Relaxed surfaces of GaPS2Se2 (C2)

Miller indices refer to the conventional cell with roughly a = 7.9 Å, b = 9.0 Å, c = 5.6 Å, beta = 135.0°. A slab's termination, or an adsorbate's site, needn't be the most stable one. Unless it was free, the lattice is the bulk crystal's, which may come from another functional.

A (10-1) slab (5 Ga, 5 P, 10 S and 10 Se atoms), relaxed in r2SCAN+D3(BJ):
30
Lattice="5.708 0 0 0 9.0768 0 0 0 27.7887" pbc="T T F"
Se 4.203 7.938 6.973
S 1.648 5.616 7.089
P 2.776 6.686 8.21
Ga 5.441 8.63 8.833
S 4.144 5.787 9.517
Se 1.277 3.421 9.7
Se 1.795 8.108 9.71
S 4.401 1.233 9.944
P 0.039 2.274 11.13
Ga 2.898 4.614 11.054
S 1.293 1.187 12.332
Se 4.471 3.468 12.481
Se 4.162 7.947 12.531
S 1.631 5.716 12.66
Ga 0.035 0.041 13.894
P 2.889 6.764 13.894
S 4.147 5.716 15.129
Se 1.308 3.468 15.307
Se 1.617 7.947 15.258
S 4.486 1.187 15.457
P 0.032 2.274 16.658
Ga 2.88 4.614 16.735
S 1.377 1.233 17.845
Se 4.502 3.421 18.089
Se 3.983 8.108 18.079
S 1.635 5.787 18.272
Ga 0.337 8.63 18.955
P 3.002 6.686 19.578
S 4.131 5.616 20.7
Se 1.575 7.938 20.816

A (20-1) slab (8 Ga, 8 P, 16 S and 16 Se atoms), relaxed in r2SCAN+D3(BJ):
48
Lattice="7.9826 0 0 0 9.0768 0 0 0 29.7975" pbc="T T F"
Se 6.873 6.7 6.814
Se 1.87 0.901 6.864
Ga 0.353 8.406 7.543
S 3.735 3.268 8.407
P 2.13 2.265 8.755
S 0.293 3.235 8.812
S 4.46 7.991 8.851
P 6.256 7.01 8.986
S 7.843 8.133 9.683
Se 5.906 5.353 10.369
Se 2.005 1.093 10.661
Ga 0.127 4.406 10.787
Ga 4.1 9.057 10.884
Se 6.113 1.287 11.031
Se 2.195 5.633 11
S 3.938 7.855 12.849
P 6.121 2.388 12.923
S 7.899 3.417 12.868
S 4.381 3.472 12.925
P 2.154 6.827 12.877
S 0.412 7.921 12.9
Se 6.115 1.19 14.778
Se 2.107 5.725 14.793
Ga 0.246 0.044 14.869
Ga 4.208 4.582 14.928
Se 2.346 1.187 15.005
Se 6.321 5.729 15.019
P 2.299 2.289 16.921
S 0.515 3.317 16.949
S 4.041 3.382 16.898
P 6.315 6.926 16.874
S 0.072 8.01 16.872
S 4.537 7.956 16.929
Se 2.258 1.095 18.798
Se 6.323 5.825 18.767
Ga 0.353 4.519 18.913
Ga 4.326 8.944 19.01
Se 2.448 5.632 19.137
Se 6.529 0.814 19.429
S 4.592 3.595 20.115
P 6.179 2.472 20.811
S 7.976 3.452 20.947
P 2.323 6.803 21.042
S 4.16 7.774 20.986
S 0.718 7.806 21.39
Ga 4.1 3.868 22.254
Se 2.583 5.44 22.934
Se 5.563 2.162 22.984

A (22-1) slab (10 Ga, 10 P, 20 S and 20 Se atoms), relaxed in r2SCAN+D3(BJ) with the first 24 atoms held:
60
Lattice="7.9826 0 0 0.2309 12.0521 0 0 0 28.8898" pbc="T T F"
Se 6.113 6.007 12.845
Se 6.228 12.033 12.845
S 0.412 3.028 12.941
S 0.527 9.054 12.941
Se 2.216 0.125 13.01
S 3.926 3.047 12.963
Se 2.331 6.151 13.01
S 4.041 9.073 12.963
P 2.169 2.238 13.65
Ga 0.231 5.205 13.691
P 2.284 8.264 13.65
Ga 0.346 11.231 13.691
Se 2.122 2.589 15.831
Se 2.237 8.615 15.831
S 4.518 5.636 15.927
S 8.033 5.655 15.948
S 4.634 11.662 15.927
S 8.148 11.681 15.948
Se 6.323 2.733 15.995
Se 6.438 8.759 15.995
P 6.276 4.846 16.636
P 6.391 10.872 16.636
Ga 4.222 1.787 16.677
Ga 4.338 7.813 16.677
S 3.877 9.41 6.605
Se 2.308 0.531 7.027
Se 2.329 6.475 6.997
S 0.434 9.446 7.038
S 0.214 3.435 7.089
P 2.213 2.74 7.403
P 2.33 8.657 7.467
Ga 0.837 5.213 8.333
Ga 1.065 11.241 8.305
Se 2.006 3.175 9.682
Se 2.127 9.176 9.711
S 4.323 0.422 9.943
S 7.776 0.453 9.888
S 7.854 6.499 9.915
Se 6.192 3.526 10.004
S 4.411 6.443 9.959
Se 6.327 9.559 9.987
Ga 4.101 2.606 10.718
P 6.143 5.623 10.672
Ga 4.249 8.63 10.721
P 6.286 11.653 10.664
S 0.561 8.067 18.255
S 0.5 2.232 18.483
Se 6.239 5.212 18.833
S 3.961 2.241 18.931
S 3.964 8.264 18.946
Se 6.46 11.154 18.868
Se 2.626 11.378 19.031
P 2.106 1.472 19.439
Ga 0.596 10.07 19.404
P 2.079 7.559 19.515
Se 2.436 5.383 19.582
Ga 0.298 4.229 19.676
Se 1.457 8.704 21.327
Se 2.013 2.243 21.626
S 8.029 3.195 21.695

A (100) slab (10 Ga, 10 P, 20 S and 20 Se atoms), relaxed in r2SCAN+D3(BJ) with the first 24 atoms held:
60
Lattice="9.0768 0 0 0 11.0885 0 0 0 28.2098" pbc="T T F"
Ga 4.523 2.754 11.402
P 2.316 5.526 11.402
Ga 4.523 8.298 11.402
P 2.316 11.07 11.402
Se 1.146 1.354 12.678
S 3.377 4.308 12.669
Se 1.146 6.898 12.678
S 3.377 9.852 12.669
Se 5.684 1.364 12.981
S 7.916 3.954 12.99
Se 5.684 6.908 12.981
S 7.916 9.498 12.99
P 6.854 2.736 14.256
Ga 9.061 5.508 14.256
P 6.854 8.28 14.256
Ga 9.061 11.052 14.256
S 7.916 1.518 15.523
Se 5.684 4.108 15.532
S 7.916 7.062 15.523
Se 5.684 9.652 15.532
S 3.377 1.164 15.844
Se 1.146 4.118 15.835
S 3.377 6.708 15.844
Se 1.146 9.662 15.835
Se 5.321 1.292 7.14
Se 0.615 1.642 7.1
Se 6.951 6.295 7.355
S 8.109 9.366 7.412
S 8.215 3.243 7.503
P 6.581 2.204 8.492
Ga 8.897 0.019 8.691
P 7.104 8.092 8.672
Ga 8.152 5.312 9.273
Se 5.392 9.328 9.374
Se 5.75 4.008 9.663
S 7.492 1.173 10.018
Se 1.275 9.731 10.024
S 3.388 1.211 10.141
Se 1.082 4.202 10.055
S 3.38 6.718 10.15
S 8.068 7.355 10.322
Ga 4.54 2.712 17.112
P 2.288 5.497 17.114
Ga 4.552 8.235 17.108
P 2.301 11.037 17.105
Se 1.176 1.409 18.354
S 3.385 4.295 18.379
Se 1.108 6.918 18.37
S 3.368 9.808 18.367
S 8.03 9.386 18.683
Se 5.729 1.407 18.788
S 8.045 3.839 18.856
Se 5.694 7.027 18.883
Ga 8.285 0.4 19.253
Ga 8.183 5.99 19.382
P 6.728 2.904 20.222
P 6.686 8.663 20.179
S 7.853 1.442 21.208
S 7.838 7.243 21.227
Se 5.573 4.086 21.448
